Relaxed structures: Imma BaAg2(121) on Fm-3m TaN(100)

1 cell of BaAg2(121) on 6 of TaN(100), with [1-11] along [011]; the film is strained by +4.4% and −2.4% in the plane and −1.0% along its normal. The learned potential PET-MAD placed the film on the substrate, for up to three pairs of terminations. DFT then relaxed up to 6 Å on each side of the interface, with the rest of the substrate held and the rest of the film rigid, and the same atoms of each slab alone.

The interface (16 Ag, 8 Ba, 36 N and 36 Ta atoms), relaxed in r2SCAN+rVV10:
96
Lattice="-6.2063 0 0 -3.1032 -9.3095 0 0 0 38.4" pbc="T T F"
N -6.484 -6.307 7.561
N -3.381 -6.307 7.561
N -6.484 -3.204 7.561
N -3.381 -3.204 7.561
N -3.381 -0.101 7.561
N -0.277 -0.101 7.561
Ta -8.037 -7.862 7.922
Ta -4.934 -7.862 7.922
Ta -4.934 -4.759 7.922
Ta -1.831 -4.759 7.922
Ta -4.934 -1.655 7.922
Ta -1.831 -1.655 7.922
Ta -6.444 -6.285 9.847
Ta -3.341 -6.285 9.847
Ta -6.444 -3.182 9.847
Ta -3.341 -3.182 9.847
Ta -3.341 -0.079 9.847
Ta -0.238 -0.079 9.847
N -7.995 -7.833 10.098
N -4.892 -7.833 10.098
N -4.892 -4.73 10.098
N -1.789 -4.73 10.098
N -4.892 -1.627 10.098
N -1.789 -1.627 10.098
N -6.507 -6.299 12.102
N -3.404 -6.299 12.102
N -6.507 -3.196 12.102
N -3.404 -3.196 12.102
N -3.404 -0.093 12.102
N -0.301 -0.093 12.102
Ta -8.05 -7.848 12.313
Ta -4.947 -7.848 12.313
Ta -4.947 -4.745 12.313
Ta -1.844 -4.745 12.313
Ta -4.947 -1.641 12.313
Ta -1.844 -1.641 12.313
Ta -6.554 -6.254 14.317
Ta -3.127 -6.306 14.3
Ta -6.24 -3.222 14.3
Ta -3.421 -3.16 14.31
Ta -3.146 -0.143 14.296
Ta -0.33 -0.086 14.32
N -4.862 -7.688 14.434
N -7.913 -7.996 14.502
N -4.806 -4.88 14.535
N -1.696 -1.8 14.535
N -4.861 -1.513 14.544
N -1.757 -4.591 14.558
N -3.212 -0.189 16.504
N -3.375 -9.29 16.551
Ta -4.971 -7.805 16.567
N -3.234 -6.387 16.552
N -6.513 -6.255 16.57
N -6.322 -3.213 16.598
N -3.39 -3.117 16.597
Ta -7.881 -7.952 16.718
Ta -4.835 -4.827 16.735
Ta -1.683 -1.685 16.74
Ta -1.792 -4.668 16.77
Ta -4.915 -1.513 16.788
Ta -6.462 -9.288 18.68
N -4.8 -7.864 18.678
Ta -6.275 -6.176 18.749
Ta -3.37 -6.206 18.686
Ta -3.157 -3.283 18.719
Ta -0.265 -0.267 18.735
Ta -6.417 -3.276 18.818
N -8.009 -7.801 18.884
N -4.791 -1.688 19.009
N -1.807 -1.664 18.994
N -1.729 -4.855 19.124
N -4.784 -4.637 19.056
Ag -5.074 -7.935 21.05
Ag -4.932 -5.185 21.621
Ag -7.238 -3.451 21.663
Ba -4.063 -1.71 21.68
Ba -8.09 -6.923 21.78
Ag -0.854 -0.707 22.433
Ag -2.955 -4.336 23.649
Ag -8.23 -9.249 24.437
Ba -4.942 -7.443 24.401
Ba -5.998 -3.333 24.711
Ag -2.691 -1.547 24.673
Ag -8.053 -6.455 25.335
Ag -0.816 -0.738 26.689
Ag -6.097 -5.612 27.32
Ba -2.865 -3.897 27.253
Ba -7.012 -9.005 27.503
Ag -3.835 -7.316 27.658
Ag -5.927 -2.873 28.278
Ag -8.073 -6.417 29.467
Ag -3.815 -1.946 30.041
Ag -1.695 -3.725 30.251
Ba -0.63 -0.405 30.301
Ba -4.958 -5.341 30.534
Ag -6.772 -8.494 30.75

The strained slab of Imma BaAg2(121) alone (16 Ag and 8 Ba atoms), relaxed in r2SCAN+rVV10:
24
Lattice="-6.2063 0 0 -3.1032 -9.3095 0 0 0 23.04" pbc="T T F"
Ag -5.082 -7.996 6.725
Ba -3.833 -1.854 6.968
Ba -8.118 -6.777 7.171
Ag -7.086 -3.455 7.238
Ag -4.948 -5.233 7.429
Ag -0.703 -0.768 8.012
Ag -2.853 -4.314 9.188
Ag -7.999 -9.17 9.756
Ba -4.818 -7.5 9.992
Ag -2.652 -1.571 10.129
Ba -5.907 -3.279 10.22
Ag -7.915 -6.445 10.751
Ag -0.765 -0.761 12.198
Ag -6.046 -5.636 12.828
Ba -2.814 -3.921 12.762
Ba -6.961 -9.029 13.012
Ag -3.784 -7.34 13.167
Ag -5.876 -2.897 13.786
Ag -8.022 -6.441 14.976
Ag -3.764 -1.97 15.55
Ag -1.644 -3.749 15.76
Ba -0.579 -0.429 15.81
Ba -4.907 -5.365 16.043
Ag -6.721 -8.518 16.259
